Relaxed surfaces of GeNi2In2 (P-3m1)

Miller indices refer to the conventional cell with roughly a = 4.2 Å, c = 5.3 Å. A slab's termination, or an adsorbate's site, needn't be the most stable one. Unless it was free, the lattice is the bulk crystal's, which may come from another functional.

A (0001) slab (2 Ge, 4 In and 4 Ni atoms), relaxed in RPBE:
10
Lattice="4.264 0 0 -2.132 3.6928 0 0 0 23.8215" pbc="T T F"
In 0 2.462 6.785
Ni 2.132 1.231 8.524
Ge 0 0 8.896
Ni 0 2.462 9.794
In 2.132 1.231 11.099
In 0 2.462 12.722
Ni 2.132 1.231 14.028
Ge 0 0 14.926
Ni 0 2.462 15.298
In 2.132 1.231 17.036

A (0001) slab with C added as an adsorbate (1 C, 6 Ge, 12 In and 12 Ni atoms), relaxed in RPBE with the first 18 atoms held:
31
Lattice="0 7.3855 0 -6.396 3.6928 0 0 0 23.8215" pbc="T T F"
In -4.264 2.462 5.535
In 0 2.462 5.535
In -2.132 6.155 5.535
Ni -2.132 1.231 7.274
Ni -4.264 4.924 7.274
Ni 0 4.924 7.274
Ge 0 0 7.646
Ge -2.132 3.693 7.646
Ge -4.264 7.386 7.646
Ni -4.264 2.462 8.544
Ni 0 2.462 8.544
Ni -2.132 6.155 8.544
In -2.132 1.231 9.849
In -4.264 4.924 9.849
In 0 4.924 9.849
In -4.264 2.462 11.472
In 0 2.462 11.472
In -2.132 6.155 11.472
Ni -2.204 1.273 12.779
Ni -0.022 4.866 12.86
Ni -4.225 4.972 12.86
Ge -2.142 3.828 13.713
Ge -4.386 7.327 13.713
Ge -6.062 3.5 13.838
Ni -0.187 2.331 14.036
Ni -4.113 2.374 14.036
Ni -2.112 6.382 14.036
C -1.291 0.745 14.414
In -4.129 4.991 15.975
In -6.386 8.466 15.975
In -2.607 1.505 16.184

A (0001) slab (6 Ge, 12 In and 12 Ni atoms), relaxed in RPBE with the first 18 atoms held:
30
Lattice="0 7.3855 0 -6.396 3.6928 0 0 0 23.8215" pbc="T T F"
In -4.264 2.462 5.535
In 0 2.462 5.535
In -2.132 6.155 5.535
Ni -2.132 1.231 7.274
Ni -4.264 4.924 7.274
Ni 0 4.924 7.274
Ge 0 0 7.646
Ge -2.132 3.693 7.646
Ge -4.264 7.386 7.646
Ni -4.264 2.462 8.544
Ni 0 2.462 8.544
Ni -2.132 6.155 8.544
In -2.132 1.231 9.849
In -4.264 4.924 9.849
In 0 4.924 9.849
In -4.264 2.462 11.472
In 0 2.462 11.472
In -2.132 6.155 11.472
Ni -2.132 1.231 12.803
Ni -4.263 4.925 12.775
Ni -0.001 4.922 12.775
Ge -0.006 0.003 13.682
Ge -2.132 3.689 13.681
Ge -4.261 7.388 13.681
Ni -4.27 2.466 14.04
Ni -2.132 6.147 14.04
Ni -6.39 6.158 14.04
In -4.273 4.927 15.797
In -0.007 4.929 15.797
In -2.143 1.237 15.857

A (0001) slab with CH3 added as an adsorbate (1 C, 6 Ge, 3 H, 12 In and 12 Ni atoms), relaxed in RPBE with the first 18 atoms held:
34
Lattice="0 7.3855 0 -6.396 3.6928 0 0 0 23.8215" pbc="T T F"
In -4.264 2.462 5.535
In 0 2.462 5.535
In -2.132 6.155 5.535
Ni -2.132 1.231 7.274
Ni -4.264 4.924 7.274
Ni 0 4.924 7.274
Ge 0 0 7.646
Ge -2.132 3.693 7.646
Ge -4.264 7.386 7.646
Ni -4.264 2.462 8.544
Ni 0 2.462 8.544
Ni -2.132 6.155 8.544
In -2.132 1.231 9.849
In -4.264 4.924 9.849
In 0 4.924 9.849
In -4.264 2.462 11.472
In 0 2.462 11.472
In -2.132 6.155 11.472
Ni -2.132 1.231 12.769
Ni -4.264 4.924 12.848
Ni 0 4.924 12.76
Ge -2.075 3.66 13.692
Ge -0.057 7.352 13.692
Ge -4.264 7.451 13.692
Ni -4.264 2.523 14.042
Ni -6.343 6.124 14.042
Ni -2.185 6.124 14.042
In -4.264 4.924 15.556
In -2.132 1.231 15.826
In 0 4.924 15.818
C -4.264 4.924 17.756
H -3.396 4.353 18.103
H -5.192 4.457 18.103
H -4.204 5.961 18.103
